Relaxed structures from a DFT study of these cases:
- HfCl4 adsorbed on a full inhibitor layer of (dimethylamino)trimethylsilane (bound by SiMe3(NMe2) + H* → SiC3H9* + C2H7N; 3.9 per nm²) on amorphous Ta2O5 with 4.7 OH per nm²
- the reaction O-[C3H9Si]* + HfCl4 → O-HfCl3* + [C3H9Si]Cl at a full inhibitor layer of (dimethylamino)trimethylsilane (bound by SiMe3(NMe2) + H* → SiC3H9* + C2H7N; 3.9 per nm²) on amorphous Ta2O5 with 4.7 OH per nm²
- the reaction O-H* + HfCl4 → O-HfCl3* + HCl at a full inhibitor layer of (dimethylamino)trimethylsilane (bound by SiMe3(NMe2) + H* → SiC3H9* + C2H7N; 3.9 per nm²) on amorphous Ta2O5 with 4.7 OH per nm²
- HfCl4 adsorbed on a full inhibitor layer of (dimethylamino)trimethylsilane (bound by SiMe3(NMe2) + H* → SiC3H9* + C2H7N; 3.9 per nm²), less one molecule per cell, on amorphous Ta2O5 with 4.7 OH per nm²
- the reaction O-H* + HfCl4 → O-HfCl3* + HCl at a full inhibitor layer of (dimethylamino)trimethylsilane (bound by SiMe3(NMe2) + H* → SiC3H9* + C2H7N; 3.9 per nm²), less one molecule per cell, on amorphous Ta2O5 with 4.7 OH per nm²
- the reaction O-[C3H9Si]* + HfCl4 → O-HfCl3* + [C3H9Si]Cl at a full inhibitor layer of (dimethylamino)trimethylsilane (bound by SiMe3(NMe2) + H* → SiC3H9* + C2H7N; 3.9 per nm²), less one molecule per cell, on amorphous Ta2O5 with 4.7 OH per nm²

They can include metastable forms and reference structures, such as a clean host or a free molecule. Learned potentials proposed many of the starting structures, and made any amorphous part.

A slab (C15H52O66Si5Ta24), relaxed in r2SCAN+rVV10 with the first 49 atoms held:
162
Lattice="11.1278 0 0 -0.443 11.4116 0 0 0 30" pbc="T T F"
H 3.724 9.519 6
H 2.882 7.387 6.176
O 2.842 9.295 6.318
O 2.924 6.495 6.567
H 0.595 9.244 6.573
H 1.854 0.684 7.546
O 0.745 9.534 7.479
H 6.773 5.905 7.679
O 9.882 7.999 7.74
O 7.698 6.181 7.752
O 4.599 10.291 7.785
O 2.536 0.328 8.125
O 4.84 5.154 8.054
Ta 2.679 9.712 8.248
Ta 3.183 6.081 8.387
O 7.596 0.341 8.471
O 9.711 10.951 8.577
H 5.228 4.593 8.747
O 1.61 5.16 8.701
O 10.525 2.332 8.774
O 10.202 5.142 8.752
Ta 9.133 6.652 8.841
O 3.209 7.957 8.753
Ta 5.841 0.005 9.033
O 1.934 2.64 8.963
Ta 10.502 9.309 9.037
O 4.866 1.625 9.154
Ta 9.224 1.087 9.33
Ta 0.371 3.85 9.551
O 7.918 2.576 9.663
O 1.227 9.525 9.707
Ta 3.028 1.444 9.814
O 8.508 8.423 9.819
O 3.427 10.754 9.916
O -0.254 7.551 10.129
O 3.652 5.793 10.381
O 8.093 5.995 10.474
O 5.946 4.169 10.618
O 5.814 10.594 10.649
Ta 7.89 4.029 10.814
O 9.86 3.814 10.904
O 9.649 0.663 11.041
O 5.704 8.032 10.97
O 10.435 9.963 11.014
O 1.763 1.004 11.234
O 3.557 2.826 11.165
O 1.224 3.877 11.188
Ta 7.494 7.897 11.373
O 2.809 8.551 11.393
Ta 4.319 4.604 11.544
Ta 0.809 8.417 11.554
Ta 4.372 9.525 11.614
Ta -0.188 11.401 12.201
O 1.239 6.771 12.427
O 7.714 9.416 12.442
O 3.787 11.236 12.52
O -0.05 2.023 12.588
O 7.995 3.485 12.583
Ta 1.943 2.737 12.72
O 10.211 8.099 12.736
O 0.994 9.978 12.726
O 2.899 4.638 12.928
O 5.357 5.499 12.891
Ta 10.01 3.578 13.007
O 9.913 5.425 12.97
O 7.666 6.821 12.996
O 4.816 9.037 13.366
O 3.601 2.358 13.686
O 9.731 11.103 13.679
O 1.692 0.891 13.76
O 0.761 3.934 13.809
Ta 3.565 0.461 14.099
Ta 1.744 5.837 14.058
Ta 9.634 6.991 14.073
Ta 8.225 10.15 14.143
O 6.791 11.351 14.221
Ta 6.459 5.956 14.32
O 2.914 7.3 14.405
O 9.391 3.271 14.809
O 0.117 6.58 14.946
O 8.593 8.442 14.925
O 2.955 10.165 15.034
O 8.291 5.714 15.165
Ta 4.02 8.6 15.17
O 6.266 4.281 15.277
O 5.555 7.2 15.255
H 0.072 10.085 15.343
O 5.002 0.799 15.449
O 2.398 5.033 15.661
Ta 7.977 3.841 15.95
Ta 6.681 0.315 16.084
H 1.966 1.933 16.065
O 5.626 9.711 16.058
O 8.2 10.774 16.161
H 10.807 1.504 16.29
O 7.447 2.056 16.29
H 3.675 2.313 16.429
H 10.744 8.718 16.375
C -0.187 9.789 16.361
H 6.08 9.158 16.708
C 2.648 2.393 16.786
H -0.141 3.911 16.793
O 3.538 8.215 16.982
H 0.708 9.95 16.964
Si 2.241 4.186 17.053
H 7.842 7.504 17.133
Si 9.566 10.77 17.14
C 10.542 1.128 17.282
C 0.468 4.383 17.568
H 0.194 5.437 17.603
H 6.224 6.931 17.584
H 2.575 1.836 17.722
H 9.759 1.768 17.687
O 8.215 4.468 17.708
H 4.484 4.7 17.843
H 2.178 10.891 17.769
H 0.292 1.226 17.925
H 0.855 7.654 17.931
O 6.574 0.14 18.007
C 7.223 7.157 17.965
C 3.482 4.911 18.229
H 3.368 5.992 18.238
H 3.835 10.972 18.323
H 0.217 3.919 18.523
Si 3.035 8.663 18.488
C 2.866 10.516 18.526
H 5.269 2.803 18.685
H 7.13 7.97 18.689
H 9.304 8.908 18.737
Si 7.942 5.68 18.84
C 9.184 9.991 18.793
C 1.407 7.827 18.857
H 10.261 6.576 19.061
H 8.17 10.204 19.132
H 8.364 2.558 19.185
H 3.414 4.53 19.25
H 1.546 6.863 19.349
H 4.198 1.598 19.39
Si 6.556 0.866 19.497
C 5.161 2.095 19.508
H 0.784 8.446 19.507
H 2.519 10.861 19.505
H 5.245 8.654 19.61
H 9.88 10.359 19.553
H 5.76 4.861 19.725
C 9.524 6.108 19.709
H 4.482 7.066 19.731
H 9.022 1.049 19.833
C 4.296 8.14 19.759
C 8.17 1.729 19.865
C 6.74 5.105 20.133
H 9.985 5.226 20.16
H 5.139 2.665 20.439
H 9.295 6.813 20.514
H 7.111 4.241 20.685
H 6.605 5.924 20.846
H 3.941 8.389 20.764
H 4.831 10.611 20.831
H 8.116 2.134 20.88
H 6.553 10.222 20.87
C 5.832 11.041 20.865
H 6.375 0.156 21.82

A slab (C15Cl4H52HfO66Si5Ta24), relaxed in r2SCAN+rVV10 with the first 49 atoms held:
167
Lattice="11.1278 0 0 -0.443 11.4116 0 0 0 30" pbc="T T F"
H 3.724 9.519 6
H 2.882 7.387 6.176
O 2.842 9.295 6.318
O 2.924 6.495 6.567
H 0.595 9.244 6.573
H 1.854 0.684 7.546
O 0.745 9.534 7.479
H 6.773 5.905 7.679
O 9.882 7.999 7.74
O 7.698 6.181 7.752
O 4.599 10.291 7.785
O 2.536 0.328 8.125
O 4.84 5.154 8.054
Ta 2.679 9.712 8.248
Ta 3.183 6.081 8.387
O 7.596 0.341 8.471
O 9.711 10.951 8.577
H 5.228 4.593 8.747
O 1.61 5.16 8.701
O 10.525 2.332 8.774
O 10.202 5.142 8.752
Ta 9.133 6.652 8.841
O 3.209 7.957 8.753
Ta 5.841 0.005 9.033
O 1.934 2.64 8.963
Ta 10.502 9.309 9.037
O 4.866 1.625 9.154
Ta 9.224 1.087 9.33
Ta 0.371 3.85 9.551
O 7.918 2.576 9.663
O 1.227 9.525 9.707
Ta 3.028 1.444 9.814
O 8.508 8.423 9.819
O 3.427 10.754 9.916
O -0.254 7.551 10.129
O 3.652 5.793 10.381
O 8.093 5.995 10.474
O 5.946 4.169 10.618
O 5.814 10.594 10.649
Ta 7.89 4.029 10.814
O 9.86 3.814 10.904
O 9.649 0.663 11.041
O 5.704 8.032 10.97
O 10.435 9.963 11.014
O 1.763 1.004 11.234
O 3.557 2.826 11.165
O 1.224 3.877 11.188
Ta 7.494 7.897 11.373
O 2.809 8.551 11.393
Ta 0.81 8.44 11.543
Ta 4.323 4.595 11.557
Ta 4.371 9.532 11.594
Ta 0.246 0.001 12.201
O 1.232 6.769 12.377
O 7.705 9.427 12.414
O 3.777 11.247 12.483
O -0.06 2.039 12.591
O 8.003 3.477 12.582
Ta 1.928 2.76 12.719
O 10.218 8.104 12.741
O 0.992 9.993 12.726
O 2.879 4.67 12.896
Ta 10.003 3.601 13
O 5.405 5.325 12.998
O 9.889 5.443 12.976
O 7.642 6.812 13.029
O 4.832 9.058 13.339
O 3.585 2.382 13.658
O 9.702 11.098 13.653
O 1.673 0.91 13.758
O 0.76 3.962 13.821
Ta 1.735 5.892 14.014
O 7.243 0.04 14.134
Ta 3.55 0.474 14.058
Ta 9.608 7.02 14.081
Ta 8.173 10.18 14.118
Ta 6.479 5.898 14.416
O 2.86 7.403 14.367
O 9.399 3.282 14.815
O 0.116 6.576 14.926
O 8.535 8.461 14.898
O 2.973 10.204 15.016
Ta 4.041 8.631 15.135
H -0.11 9.809 15.128
O 5.003 0.879 15.348
O 8.362 5.727 15.259
O 5.526 7.176 15.252
O 6.362 4.377 15.598
O 2.55 5.145 15.576
H 10.964 1.351 15.696
H 2.145 2.114 15.923
O 5.711 9.756 15.858
Ta 6.668 0.395 15.996
Ta 8.159 3.86 16.105
O 8.176 10.835 16.118
C -0.275 9.678 16.198
O 7.48 2.089 16.315
H 3.842 2.424 16.373
H 10.587 8.643 16.401
H 0.011 4.127 16.479
H 6.069 9.277 16.619
C 2.806 2.523 16.691
H 0.691 9.855 16.667
C 10.769 1.151 16.752
Si 2.401 4.305 16.954
O 3.623 8.353 16.985
Si 9.636 10.863 16.952
H 10.096 1.916 17.132
H 0.577 1.23 17.302
C 0.579 4.367 17.377
H 0.937 7.52 17.425
H 7.446 7.945 17.427
H 2.007 11.007 17.463
H 2.664 1.943 17.603
O 8.851 4.091 17.848
H 4.519 5.071 17.812
H 0.284 5.347 17.759
O 6.318 0.119 17.88
H 5.761 7.745 17.948
H 0.48 3.528 18.078
C 3.498 5.101 18.2
H 3.582 11.154 18.197
H 3.216 6.146 18.296
C 6.749 8.097 18.256
C 2.609 10.677 18.308
H 5.032 2.88 18.406
C 1.192 7.927 18.405
Si 2.815 8.828 18.351
H 6.692 9.167 18.477
H 8.489 1.66 18.731
H 0.382 8.584 18.719
C 9.334 10.37 18.721
H 9.213 9.289 18.78
H 6.554 4.86 19.109
H 1.244 7.108 19.12
H 8.449 10.84 19.147
H 3.466 4.628 19.18
H 2.139 11.044 19.225
Si 6.218 0.921 19.325
H 3.905 1.865 19.31
C 4.924 2.248 19.288
Cl 9.355 6.721 19.262
H 10.188 10.646 19.344
C 7.86 1.746 19.614
Hf 10.01 4.103 19.557
Si 7.298 7.134 19.748
H 7.65 2.796 19.818
Cl -0.069 2.019 19.949
C 6.352 5.561 19.92
H 5.294 5.817 19.865
C 3.736 8.352 19.907
H 4.757 8.726 19.947
H 3.743 7.271 20.049
H 5.057 2.885 20.168
H 8.394 1.337 20.469
Cl 0.802 5.155 20.503
H 3.2 8.776 20.761
H 6.113 10.367 20.824
H 4.406 10.831 20.768
C 5.426 11.211 20.764
H 6.543 5.067 20.868
H 8.006 8.978 21.242
C 7.45 8.045 21.351
Cl 8.875 4.245 21.616
H 6.006 0.391 21.674
H 6.464 8.269 21.764
H 7.98 7.413 22.067

A slab (C12Cl3H43HfO66Si4Ta24), relaxed in r2SCAN+rVV10 with the first 49 atoms held:
153
Lattice="11.1278 0 0 -0.443 11.4116 0 0 0 30" pbc="T T F"
H 3.724 9.519 6
H 2.882 7.387 6.176
O 2.842 9.295 6.318
O 2.924 6.495 6.567
H 0.595 9.244 6.573
H 1.854 0.684 7.546
O 0.745 9.534 7.479
H 6.773 5.905 7.679
O 9.882 7.999 7.74
O 7.698 6.181 7.752
O 4.599 10.291 7.785
O 2.536 0.328 8.125
O 4.84 5.154 8.054
Ta 2.679 9.712 8.248
Ta 3.183 6.081 8.387
O 7.596 0.341 8.471
O 9.711 10.951 8.577
H 5.228 4.593 8.747
O 1.61 5.16 8.701
O 10.525 2.332 8.774
O 10.202 5.142 8.752
Ta 9.133 6.652 8.841
O 3.209 7.957 8.753
Ta 5.841 0.005 9.033
O 1.934 2.64 8.963
Ta 10.502 9.309 9.037
O 4.866 1.625 9.154
Ta 9.224 1.087 9.33
Ta 0.371 3.85 9.551
O 7.918 2.576 9.663
O 1.227 9.525 9.707
Ta 3.028 1.444 9.814
O 8.508 8.423 9.819
O 3.427 10.754 9.916
O -0.254 7.551 10.129
O 3.652 5.793 10.381
O 8.093 5.995 10.474
O 5.946 4.169 10.618
O 5.814 10.594 10.649
Ta 7.89 4.029 10.814
O 9.86 3.814 10.904
O 9.649 0.663 11.041
O 5.704 8.032 10.97
O 10.435 9.963 11.014
O 1.763 1.004 11.234
O 3.557 2.826 11.165
O 1.224 3.877 11.188
Ta 7.494 7.897 11.373
O 2.809 8.551 11.393
Ta 4.322 4.612 11.553
Ta 0.811 8.412 11.556
Ta 4.375 9.519 11.614
Ta -0.194 11.396 12.208
O 1.233 6.763 12.419
O 7.714 9.419 12.444
O 3.778 11.224 12.511
O -0.04 2.019 12.568
O 8.009 3.492 12.579
Ta 1.955 2.723 12.712
O 10.213 8.102 12.745
O 0.995 9.976 12.728
O 2.902 4.624 12.926
O 5.362 5.509 12.905
Ta 10.043 3.593 12.956
O 9.918 5.438 12.99
O 7.67 6.828 13.009
O 4.825 9.023 13.36
O 3.595 2.334 13.686
O 9.717 11.108 13.686
O 1.671 0.884 13.761
O 0.762 3.927 13.797
Ta 3.534 0.428 14.087
Ta 1.73 5.824 14.058
Ta 9.633 7.014 14.094
Ta 8.199 10.169 14.145
O 6.759 11.358 14.222
Ta 6.468 5.956 14.344
O 2.946 7.26 14.354
O 9.411 3.201 14.754
O 0.127 6.6 14.947
O 8.581 8.465 14.933
O 2.941 10.136 15.017
O 8.314 5.705 15.178
Ta 4.004 8.569 15.159
O 6.308 4.27 15.261
O 5.573 7.19 15.311
O 4.96 0.787 15.439
H -0.079 9.933 15.449
O 2.383 5.023 15.653
Ta 8.052 3.795 15.884
Ta 6.63 0.317 16.092
H 1.863 2.106 16.124
O 5.59 9.704 16.057
O 8.144 10.803 16.18
H 10.759 1.582 16.318
O 7.422 2.053 16.277
H 3.615 2.174 16.45
C -0.264 9.792 16.517
H 6.15 9.113 16.575
H 10.713 8.728 16.707
C 2.628 2.428 16.835
O 3.443 8.163 16.935
H 0.666 10.082 17.013
Si 2.534 4.269 17.098
Si 9.484 10.841 17.2
C 10.479 1.202 17.303
H 4.959 4.37 17.414
O 8.58 4.277 17.641
H 4.222 5.953 17.617
H 9.685 1.836 17.699
H 0.179 4.041 17.651
H 2.477 1.878 17.767
C 4.113 4.897 17.863
H 0.709 5.718 17.89
O 6.386 0.21 18.009
H 0.216 1.297 17.963
C 0.982 4.674 18.044
H 3.378 10.986 18.084
H 5.744 7.457 18.487
Si 3.534 8.538 18.542
H 1.831 10.312 18.614
H 4.669 2.579 18.834
H 5.918 9.204 18.762
H 8.363 9.317 18.792
C 2.911 10.279 18.771
H 7.631 2.71 18.914
H 4.171 4.781 18.945
C 8.972 10.219 18.873
C 5.331 8.32 19.017
H 1.083 4.487 19.114
Cl 9.663 6.978 19.247
H 1.399 7.502 19.213
H 8.399 10.96 19.423
Si 6.271 0.85 19.527
Hf 8.829 4.838 19.475
H 9.851 9.966 19.473
H 2.73 6.412 19.608
C 2.428 7.457 19.575
C 4.761 1.92 19.698
H 3.832 1.361 19.793
H 8.698 1.564 19.761
C 7.713 2.025 19.764
H 3.091 10.616 19.793
H 5.466 8.132 20.084
Cl 6.781 5.278 20.481
H 4.871 2.556 20.581
H 2.427 7.837 20.602
H 7.566 2.547 20.711
H 6.754 10.347 20.85
H 4.994 10.38 20.94
C 5.886 11.005 20.899
Cl 10.285 3.794 20.977
H 6.385 0.147 21.842

A slab (C12Cl4H44HfO66Si4Ta24), relaxed in r2SCAN+rVV10 with the first 49 atoms held:
155
Lattice="11.1278 0 0 -0.443 11.4116 0 0 0 32.5" pbc="T T F"
H 3.724 9.519 6
H 2.882 7.387 6.176
O 2.842 9.295 6.318
O 2.924 6.495 6.567
H 0.595 9.244 6.573
H 1.854 0.684 7.546
O 0.745 9.534 7.479
H 6.773 5.905 7.679
O 9.882 7.999 7.74
O 7.698 6.181 7.752
O 4.599 10.291 7.785
O 2.536 0.328 8.125
O 4.84 5.154 8.054
Ta 2.679 9.712 8.248
Ta 3.183 6.081 8.387
O 7.596 0.341 8.471
O 9.711 10.951 8.577
H 5.228 4.593 8.747
O 1.61 5.16 8.701
O 10.525 2.332 8.774
O 10.202 5.142 8.752
Ta 9.133 6.652 8.841
O 3.209 7.957 8.753
Ta 5.841 0.005 9.033
O 1.934 2.64 8.963
Ta 10.502 9.309 9.037
O 4.866 1.625 9.154
Ta 9.224 1.087 9.33
Ta 0.371 3.85 9.551
O 7.918 2.576 9.663
O 1.227 9.525 9.707
Ta 3.028 1.444 9.814
O 8.508 8.423 9.819
O 3.427 10.754 9.916
O -0.254 7.551 10.129
O 3.652 5.793 10.381
O 8.093 5.995 10.474
O 5.946 4.169 10.618
O 5.814 10.594 10.649
Ta 7.89 4.029 10.814
O 9.86 3.814 10.904
O 9.649 0.663 11.041
O 5.704 8.032 10.97
O 10.435 9.963 11.014
O 1.763 1.004 11.234
O 3.557 2.826 11.165
O 1.224 3.877 11.188
Ta 7.494 7.897 11.373
O 2.809 8.551 11.393
Ta 4.322 4.613 11.554
Ta 0.811 8.407 11.565
Ta 4.377 9.509 11.616
Ta 0.236 -0.001 12.188
O -0.076 2.036 12.544
O 1.254 6.777 12.464
O 7.723 9.397 12.468
O 3.731 11.19 12.502
O 7.99 3.49 12.586
Ta 1.927 2.727 12.703
O 10.218 8.093 12.745
O 0.996 9.986 12.723
O 5.356 5.554 12.879
Ta 10.005 3.579 13.011
O 2.917 4.608 12.963
O 9.922 5.426 12.992
O 7.693 6.829 13.006
O 4.822 9.02 13.372
O 9.678 11.112 13.641
O 1.582 0.878 13.731
O 3.54 2.266 13.661
O 0.755 3.925 13.802
Ta 3.417 0.351 14.058
Ta 1.745 5.804 14.093
Ta 9.647 6.995 14.093
O 6.659 11.241 14.138
Ta 8.224 10.139 14.174
Ta 6.475 5.976 14.32
O 2.994 7.205 14.408
O 9.393 3.223 14.811
O 0.131 6.61 14.947
O 8.662 8.482 14.974
O 2.931 10.079 15.036
O 6.255 4.296 15.216
O 8.299 5.702 15.187
Ta 4.052 8.537 15.188
O 4.864 0.802 15.347
O 5.65 7.253 15.294
H 0.473 0.225 15.503
H -0.078 9.894 15.668
O 2.248 5.023 15.759
Ta 6.551 0.318 15.896
Ta 7.959 3.809 15.916
O 7.295 2.039 16.147
H 1.381 2.129 16.086
O 8.128 10.927 16.119
H 3.16 1.958 16.169
O 5.523 9.793 16.187
C -0.125 10.835 16.219
C 2.269 2.3 16.695
H 0.72 10.847 16.911
H 10.157 2.168 17.041
O 3.566 8.083 16.965
H 5.771 9.379 17.041
Si 2.483 4.105 17.104
H 4.904 3.778 17.156
H 0.48 8.618 17.2
Si 9.442 11.121 17.179
H 0.855 6.917 17.378
H 2.18 1.717 17.616
H 4.509 5.449 17.573
O 8.202 4.196 17.708
C 4.208 4.408 17.713
C 9.922 1.447 17.828
H 0.187 4.342 17.944
C 0.908 7.884 17.877
O 6.256 0.425 17.999
H 6.196 1.386 18.127
H 9.286 8.911 18.219
H 3.55 10.602 18.162
H 8.996 1.737 18.323
H 8.096 7.096 18.283
Si 2.654 8.292 18.328
C 1.18 4.458 18.388
H 9.783 6.58 18.352
H 10.72 1.515 18.574
C 9.343 9.933 18.583
H 1.894 10.686 18.7
H 4.294 4.157 18.769
H 0.288 7.849 18.775
C 2.813 10.107 18.805
H 1.225 5.431 18.869
C 8.843 6.593 18.903
Cl 6.055 9.019 19.095
H 1.284 3.697 19.167
H 10.261 10.028 19.171
H 8.503 10.11 19.248
Si 8.269 4.878 19.258
H 3.257 6.173 19.49
H 5.917 5.602 19.598
C 3.189 7.227 19.756
H 8.977 7.19 19.807
H 10.398 3.746 19.903
H 3.07 10.177 19.87
Hf 5.379 11.148 20.032
Cl 4.425 1.665 20.063
H 6.129 3.902 20.062
C 6.6 4.886 20.056
H 4.142 7.532 20.183
C 9.417 3.904 20.339
H 2.435 7.316 20.545
H 8.99 2.936 20.598
Cl 7.797 0.567 20.913
H 6.74 5.178 21.101
H 9.55 4.46 21.272
Cl 4.509 10.175 21.99

A slab (C12Cl4H44HfO66Si4Ta24), relaxed in r2SCAN+rVV10 with the first 49 atoms held:
155
Lattice="11.1278 0 0 -0.443 11.4116 0 0 0 32.5" pbc="T T F"
H 3.724 9.519 6
H 2.882 7.387 6.176
O 2.842 9.295 6.318
O 2.924 6.495 6.567
H 0.595 9.244 6.573
H 1.854 0.684 7.546
O 0.745 9.534 7.479
H 6.773 5.905 7.679
O 9.882 7.999 7.74
O 7.698 6.181 7.752
O 4.599 10.291 7.785
O 2.536 0.328 8.125
O 4.84 5.154 8.054
Ta 2.679 9.712 8.248
Ta 3.183 6.081 8.387
O 7.596 0.341 8.471
O 9.711 10.951 8.577
H 5.228 4.593 8.747
O 1.61 5.16 8.701
O 10.525 2.332 8.774
O 10.202 5.142 8.752
Ta 9.133 6.652 8.841
O 3.209 7.957 8.753
Ta 5.841 0.005 9.033
O 1.934 2.64 8.963
Ta 10.502 9.309 9.037
O 4.866 1.625 9.154
Ta 9.224 1.087 9.33
Ta 0.371 3.85 9.551
O 7.918 2.576 9.663
O 1.227 9.525 9.707
Ta 3.028 1.444 9.814
O 8.508 8.423 9.819
O 3.427 10.754 9.916
O -0.254 7.551 10.129
O 3.652 5.793 10.381
O 8.093 5.995 10.474
O 5.946 4.169 10.618
O 5.814 10.594 10.649
Ta 7.89 4.029 10.814
O 9.86 3.814 10.904
O 9.649 0.663 11.041
O 5.704 8.032 10.97
O 10.435 9.963 11.014
O 1.763 1.004 11.234
O 3.557 2.826 11.165
O 1.224 3.877 11.188
Ta 7.494 7.897 11.373
O 2.809 8.551 11.393
Ta 4.322 4.613 11.554
Ta 0.811 8.406 11.566
Ta 4.377 9.51 11.616
Ta -0.206 11.409 12.187
O -0.075 2.035 12.548
O 1.254 6.776 12.465
O 7.722 9.397 12.469
O 3.733 11.19 12.503
O 7.991 3.491 12.587
Ta 1.928 2.727 12.704
O 10.218 8.092 12.743
O 0.996 9.984 12.723
O 5.356 5.555 12.877
Ta 10.004 3.578 13.012
O 2.918 4.607 12.964
O 9.921 5.425 12.994
O 7.693 6.829 13.005
O 4.824 9.019 13.37
O 9.678 11.111 13.64
O 1.586 0.878 13.729
O 3.54 2.268 13.665
O 0.755 3.924 13.802
Ta 3.421 0.352 14.06
Ta 1.744 5.803 14.094
Ta 9.648 6.996 14.094
O 6.664 11.25 14.138
Ta 8.223 10.141 14.173
Ta 6.476 5.976 14.318
O 2.997 7.2 14.411
O 9.392 3.225 14.813
O 0.131 6.613 14.947
O 8.665 8.484 14.973
O 2.93 10.078 15.034
O 6.254 4.296 15.213
O 8.3 5.702 15.184
Ta 4.053 8.537 15.186
O 5.651 7.254 15.29
O 4.865 0.801 15.353
H 0.464 0.244 15.489
H -0.072 9.912 15.657
O 2.239 5.022 15.762
Ta 6.555 0.318 15.898
Ta 7.956 3.81 15.917
H 1.388 2.126 16.071
O 8.131 10.928 16.121
H 3.162 1.945 16.21
O 7.294 2.041 16.151
O 5.529 9.79 16.178
C -0.123 10.854 16.208
C 2.258 2.297 16.706
H 0.726 10.875 16.894
H 10.155 2.177 17.045
O 3.577 8.081 16.964
H 5.795 9.367 17.022
H 4.885 3.816 17.141
Si 2.462 4.106 17.111
H 0.508 8.655 17.201
Si 9.447 11.128 17.176
H 0.867 6.948 17.367
H 2.137 1.721 17.627
H 4.462 5.466 17.612
O 8.189 4.204 17.71
C 4.183 4.415 17.725
C 9.919 1.454 17.83
H 0.158 4.322 17.94
C 0.924 7.911 17.875
O 6.286 0.407 18.005
H 6.215 1.365 18.147
H 8.191 7.115 18.249
H 9.328 8.914 18.209
H 3.632 10.584 18.188
H 8.99 1.74 18.322
H 9.856 6.532 18.327
Si 2.672 8.302 18.33
C 1.148 4.461 18.384
H 10.714 1.522 18.579
C 9.375 9.935 18.577
H 1.955 10.718 18.63
H 4.285 4.134 18.772
H 1.177 5.445 18.845
H 0.299 7.874 18.767
C 2.851 10.118 18.801
C 8.916 6.589 18.876
Cl 6.101 8.986 19.062
H 1.258 3.719 19.181
Si 8.265 4.907 19.25
H 10.299 10.041 19.154
H 8.542 10.099 19.253
H 5.914 5.671 19.46
H 3.182 6.172 19.516
C 3.195 7.233 19.761
H 9.073 7.189 19.774
H 3.053 10.203 19.875
H 10.35 3.734 19.958
C 6.586 5.021 20.019
Hf 5.434 11.102 20.035
Cl 4.518 1.649 20.107
H 4.181 7.484 20.148
H 6.109 4.049 20.153
C 9.352 3.894 20.356
H 8.903 2.924 20.573
H 2.477 7.39 20.573
Cl 7.856 0.492 20.933
H 6.714 5.46 21.014
H 9.45 4.425 21.308
Cl 4.557 10.084 21.966
